Relaxed surfaces of Tl2HfO3 (Pnma)

Miller indices refer to the conventional cell with roughly a = 10.4 Å, b = 3.3 Å, c = 12.6 Å. A slab's termination, or an adsorbate's site, needn't be the most stable one. Unless it was free, the lattice is the bulk crystal's, which may come from another functional.

A (101) slab (8 Hf, 24 O and 16 Tl atoms), relaxed in r2SCAN:
48
Lattice="3.2646 0 0 0 16.3141 0 0 0 31.8444" pbc="T T F"
Tl 0.816 7.17 7.96
Tl 0.816 3.537 8.43
O 2.448 5.453 8.686
Tl 0.816 10.225 9.907
O 2.448 14.697 10.197
Tl 2.448 1.08 10.61
O 0.816 7.046 10.633
Hf 2.448 5.763 10.731
O 0.816 4.335 10.855
O 0.816 12.223 11.335
Hf 0.816 14.346 11.32
O 2.448 9.919 11.799
O 0.816 16.253 12.09
Hf 2.448 11.766 12.702
O 2.448 5.373 12.758
O 2.448 13.834 12.765
Tl 0.816 8.421 12.947
O 2.448 2.679 12.977
Hf 0.816 3.919 13.002
Tl 2.448 0.101 13.938
O 0.816 11.46 13.946
O 0.816 4.32 14.976
Tl 2.448 6.158 15.501
Tl 0.816 13.513 15.598
Tl 2.448 2.801 16.246
Tl 0.816 10.156 16.344
O 2.448 11.994 16.869
O 2.448 4.854 17.898
Tl 0.816 16.213 17.906
Hf 2.448 12.395 18.843
Tl 2.448 7.893 18.898
O 0.816 13.635 18.867
O 0.816 2.48 19.08
Hf 0.816 4.548 19.142
O 0.816 10.941 19.086
O 2.448 0.061 19.754
O 0.816 6.395 20.046
Hf 2.448 1.968 20.525
O 2.448 4.091 20.509
O 2.448 11.979 20.989
Hf 0.816 10.551 21.114
O 2.448 9.268 21.211
Tl 0.816 15.234 21.234
O 0.816 1.617 21.648
Tl 2.448 6.089 21.937
O 0.816 10.861 23.158
Tl 2.448 12.778 23.414
Tl 2.448 9.144 23.885

A (001) slab (4 Hf, 12 O and 8 Tl atoms), relaxed in r2SCAN:
24
Lattice="3.2646 0 0 0 10.3501 0 0 0 30.0839" pbc="T T F"
Tl 2.448 6.289 7.548
O 0.816 7.099 9.278
O 2.448 4.66 9.471
Hf 0.816 5.389 10.439
Tl 2.448 8.594 10.447
O 2.448 6.327 11.618
O 0.816 4.253 12.188
Tl 0.816 1.849 13.114
Hf 2.448 5.106 13.357
Tl 0.816 8.516 13.817
O 0.816 5.987 14.268
O 2.448 3.356 14.388
O 2.448 8.531 15.696
O 0.816 0.812 15.816
Tl 0.816 3.341 16.267
Hf 2.448 10.281 16.727
Tl 0.816 7.024 16.97
O 0.816 9.429 17.896
O 2.448 1.152 18.465
Hf 0.816 0.214 19.645
Tl 2.448 3.419 19.636
O 2.448 9.835 20.613
O 0.816 1.924 20.806
Tl 2.448 1.114 22.536

A (011) slab (16 Hf, 48 O and 32 Tl atoms), relaxed in r2SCAN:
96
Lattice="10.3501 0 0 0 13.0263 0 0 0 28.2616" pbc="T T F"
Tl 6.669 0.789 6.453
Tl 8.856 7.302 6.453
Tl 6.688 4.747 7.759
Tl 8.837 11.261 7.759
O 6.001 2.576 7.861
O 9.525 9.089 7.861
O 9.964 6.356 8.349
O 5.561 12.87 8.349
Hf 4.813 1.625 9.139
O 3.062 2.466 9.114
Hf 0.362 8.138 9.139
O 2.113 8.979 9.114
O 8.217 4.195 9.515
O 7.309 10.708 9.515
Hf 9.912 5.122 9.997
Hf 5.613 11.636 9.997
Tl 1.52 1.099 10.212
Tl 3.655 7.612 10.212
Tl 8.245 1.893 10.335
Tl 7.28 8.406 10.335
O 4.052 0.017 10.437
O 1.123 6.53 10.437
O 5.632 2.169 10.892
O 9.893 8.682 10.892
Tl 3.021 4.084 11.008
Tl 2.154 10.597 11.008
O 0.445 3.659 11.072
O 4.73 10.172 11.072
Tl 6.62 4.707 11.411
Tl 8.906 11.22 11.411
O 9.241 5.818 11.737
O 6.285 12.331 11.737
Hf 4.721 0.85 12.226
Hf 0.454 7.363 12.226
O 3.004 1.819 12.44
O 2.171 8.332 12.44
O 8.22 3.209 12.648
O 7.305 9.722 12.648
Hf 9.982 4.11 12.975
Hf 5.543 10.623 12.975
O 1.048 5.692 13.412
O 4.127 12.205 13.412
Tl 1.46 0.297 13.601
Tl 3.715 6.81 13.601
Tl 8.205 0.861 13.733
Tl 7.32 7.374 13.733
O 5.63 1.339 14.045
O 9.896 7.852 14.045
O 0.455 2.72 14.217
O 4.72 9.233 14.217
Tl 3.03 3.198 14.528
Tl 2.145 9.711 14.528
Tl 6.635 3.762 14.66
Tl 8.89 10.275 14.66
O 9.302 4.88 14.85
O 6.223 11.393 14.85
Hf 0.368 6.462 15.287
Hf 4.807 12.975 15.287
O 3.045 0.85 15.614
O 2.13 7.363 15.614
O 8.179 2.239 15.822
O 7.346 8.753 15.822
Hf 9.896 3.209 16.036
Hf 5.629 9.722 16.036
O 1.11 4.754 16.525
O 4.065 11.267 16.525
Tl 3.731 5.865 16.85
Tl 1.445 12.378 16.85
O 5.62 0.4 17.189
O 9.905 6.913 17.189
Tl 7.33 6.488 17.254
Tl 8.196 13.001 17.254
O 0.457 1.889 17.37
O 4.718 8.403 17.37
O 9.227 4.041 17.825
O 6.299 10.554 17.825
Tl 3.07 2.166 17.926
Tl 2.105 8.679 17.926
Tl 6.695 2.96 18.049
Tl 8.83 9.473 18.049
Hf 0.438 5.449 18.264
Hf 4.737 11.963 18.264
O 2.134 6.377 18.747
O 3.041 12.89 18.747
O 8.237 1.593 19.148
Hf 9.988 2.434 19.122
O 7.288 8.106 19.148
Hf 5.537 8.947 19.122
O 0.386 4.215 19.912
O 4.789 10.729 19.912
O 0.825 1.483 20.401
O 4.35 7.996 20.401
Tl 3.662 5.824 20.503
Tl 1.513 12.338 20.503
Tl 1.494 3.27 21.809
Tl 3.681 9.783 21.809
